Relaxed surfaces of NaMgAlB26C6N20 (P3)

Miller indices refer to the conventional cell with roughly a = 5.0 Å, c = 25.1 Å. A slab's termination, or an adsorbate's site, needn't be the most stable one. Unless it was free, the lattice is the bulk crystal's, which may come from another functional.

A (0001) slab (1 Al, 26 B, 6 C, 1 Mg, 20 N and 1 Na atoms), relaxed in r2SCAN with the first 30 atoms held:
55
Lattice="4.9515 0 0 -2.4757 4.2881 0 0 0 37.2065" pbc="T T F"
B 1.238 0.715 14.238
B 3.714 0.715 14.238
N 0 1.429 14.222
N 2.476 1.429 14.222
B 0 2.859 14.238
B 2.476 2.859 14.238
N -1.238 3.573 14.222
N 1.238 3.573 14.222
N 1.238 0.715 17.62
N 3.714 0.715 17.62
B 0 1.429 17.635
B 2.476 1.429 17.636
N 0 2.859 17.62
N 2.476 2.859 17.62
B -1.238 3.573 17.635
B 1.238 3.573 17.635
B 1.239 0.714 21.036
B 3.714 0.716 21.036
N 0.001 1.429 21.021
N 2.476 1.429 21.02
B 0 2.859 21.036
B 2.475 2.858 21.036
N -1.238 3.573 21.021
N 1.237 3.574 21.021
B 3.325 0.003 24.457
B 0.816 1.407 24.457
B 3.286 2.878 24.457
C 1.675 0.017 24.569
C 4.1 1.442 24.569
C 1.653 2.829 24.569
B 1.238 0.715 7.349
B 3.714 0.715 7.349
N 0 1.429 7.347
N 2.476 1.429 7.347
B 0 2.859 7.349
B 2.476 2.859 7.349
N -1.238 3.573 7.347
N 1.238 3.573 7.347
N 1.238 0.715 10.793
N 3.714 0.715 10.793
B 0 1.429 10.794
B 2.476 1.429 10.794
N 0 2.859 10.793
N 2.476 2.859 10.793
B -1.238 3.573 10.794
B 1.238 3.573 10.794
Al 2.476 1.429 26.091
Mg 0 2.859 26.165
B 1.649 0.01 27.895
C 3.285 0.01 27.856
C 0.842 1.438 27.856
B 4.118 1.422 27.895
C 3.3 2.839 27.856
B 1.661 2.855 27.895
Na 0 0 29.858

A (0001) slab (1 Al, 26 B, 6 C, 1 Mg, 20 N and 1 Na atoms), relaxed in r2SCAN with the first 23 atoms held:
55
Lattice="4.9515 0 0 -2.4757 4.2881 0 0 0 36.4645" pbc="T T F"
B 1.239 0.714 14.224
B 3.714 0.716 14.224
N 0.001 1.429 14.209
N 2.476 1.429 14.208
B 0 2.859 14.223
B 2.475 2.858 14.224
N -1.238 3.573 14.209
N 1.237 3.574 14.209
B 3.325 0.003 17.645
B 0.816 1.407 17.645
B 3.286 2.878 17.645
C 1.675 0.017 17.757
C 4.1 1.442 17.757
C 1.653 2.829 17.757
Al 2.476 1.429 19.267
Mg 0 2.859 19.345
C 3.285 0.01 21.038
C 0.842 1.438 21.038
C 3.301 2.84 21.038
B 1.65 0.01 21.073
B 4.118 1.424 21.073
B 1.659 2.854 21.073
Na 0 0 22.984
B 1.238 0.715 7.324
B 3.714 0.715 7.324
N 0 1.429 7.322
N 2.476 1.429 7.322
B 0 2.859 7.324
B 2.476 2.859 7.324
N -1.238 3.573 7.322
N 1.238 3.573 7.322
N 1.238 0.715 10.767
N 3.714 0.715 10.767
B 0 1.429 10.767
B 2.476 1.429 10.767
N 0 2.859 10.767
N 2.476 2.859 10.767
B -1.238 3.573 10.767
B 1.238 3.573 10.767
N 0 1.428 25.642
B 0 2.859 25.638
N -1.239 3.574 25.642
N 1.239 3.574 25.642
B 1.241 0.716 25.675
B 3.711 0.716 25.675
N 2.476 1.429 25.701
B 2.476 2.855 25.675
N 1.238 0.715 29.063
N 3.714 0.715 29.063
B 0 1.429 29.063
B 2.476 1.429 29.061
N 0 2.859 29.062
N 2.476 2.859 29.063
B -1.238 3.573 29.063
B 1.238 3.573 29.063
